Relaxed crystal structures

Y2Ni4Al3 (Cmce), relaxed in r2SCAN:
{"group": "Cmce", "cell": {"a": 5.408, "b": 15.11, "c": 6.906}, "sites": [["Y", "8f", 0, 0.1048, 0.4151], ["Ni", "8e", 0.25, 0.4285, 0.25], ["Ni", "8f", 0, 0.1717, 0.0103], ["Al", "4a", 0, 0, 0], ["Al", "8e", 0.25, 0.2663, 0.25]]}

Ta3Ni4Si2 (Cmcm), relaxed in r2SCAN:
{"group": "Cmcm", "cell": {"a": 14.391, "b": 8.327, "c": 7.698}, "sites": [["Ta", "8f", 0, 0.332, 0.0583], ["Ta", "16h", 0.3331, 0.3311, 0.0656], ["Ni", "4a", 0, 0, 0], ["Si", "8e", 0.3331, 0, 0], ["Ni", "4c", 0, 0.8326, 0.25], ["Ni", "8g", 0.3359, 0.8284, 0.25], ["Si", "8g", 0.088, 0.0836, 0.25], ["Ni", "8g", 0.2478, 0.0807, 0.25], ["Ni", "8g", 0.4179, 0.0834, 0.25]]}

Ta3Co2Ni4 (I4/mmm), relaxed in r2SCAN:
{"group": "I4/mmm", "cell": {"a": 3.136, "c": 23.737}, "sites": [["Ta", "2a", 0, 0, 0], ["Ta", "4e", 0, 0, 0.3333], ["Ni", "4e", 0, 0, 0.1128], ["Ni", "4e", 0, 0, 0.2222], ["Co", "4e", 0, 0, 0.4429]]}

Ta3W2Ni4 (I4/mmm), relaxed in r2SCAN:
{"group": "I4/mmm", "cell": {"a": 3.162, "c": 25.501}, "sites": [["Ta", "2a", 0, 0, 0], ["Ta", "4e", 0, 0, 0.347], ["Ni", "4e", 0, 0, 0.1028], ["W", "4e", 0, 0, 0.2198], ["Ni", "4e", 0, 0, 0.4493]]}

Ta2W3Ni4 (I4mm), relaxed in r2SCAN:
{"group": "I4mm", "cell": {"a": 3.15, "c": 25.263}, "sites": [["Ta", "2a", 0, 0, 0], ["Ni", "2a", 0, 0, 0.5523], ["Ni", "2a", 0, 0, 0.1028], ["W", "2a", 0, 0, 0.6522], ["W", "2a", 0, 0, 0.2159], ["W", "2a", 0, 0, 0.7778], ["Ta", "2a", 0, 0, 0.3455], ["Ni", "2a", 0, 0, 0.8961], ["Ni", "2a", 0, 0, 0.4488]]}

Ta3Mo2Ni4 (I4/mmm), relaxed in r2SCAN:
{"group": "I4/mmm", "cell": {"a": 3.156, "c": 25.464}, "sites": [["Ta", "2a", 0, 0, 0], ["Ta", "4e", 0, 0, 0.3468], ["Ni", "4e", 0, 0, 0.103], ["Mo", "4e", 0, 0, 0.22], ["Ni", "4e", 0, 0, 0.449]]}

Ta3W2Ni4 (P4/mmm), relaxed in r2SCAN:
{"group": "P4/mmm", "cell": {"a": 3.165, "c": 25.416}, "sites": [["Ta", "1a", 0, 0, 0], ["Ni", "2h", 0.5, 0.5, 0.051], ["Ni", "2g", 0, 0, 0.1023], ["Ta", "2h", 0.5, 0.5, 0.1534], ["Ni", "2g", 0, 0, 0.2042], ["Ni", "2h", 0.5, 0.5, 0.2564], ["Ta", "2g", 0, 0, 0.3068], ["W", "2h", 0.5, 0.5, 0.3736], ["W", "2g", 0, 0, 0.4342], ["Ta", "1d", 0.5, 0.5, 0.5]]}

Ta3W2Ni4 (R-3m), relaxed in r2SCAN:
{"group": "R-3m", "cell": {"a": 4.837, "c": 55.724}, "sites": [["Ta", "3a", 0, 0, 0], ["Ta", "6c", 0, 0, 0.0792], ["Ta", "6c", 0, 0, 0.168], ["Ta", "6c", 0, 0, 0.2513], ["Ta", "6c", 0, 0, 0.3404], ["W", "6c", 0, 0, 0.3894], ["W", "6c", 0, 0, 0.433], ["W", "6c", 0, 0, 0.4783], ["Ni", "18h", 0.8308, 0.1692, 0.0378], ["Ni", "18h", 0.8341, 0.1659, 0.1234]]}
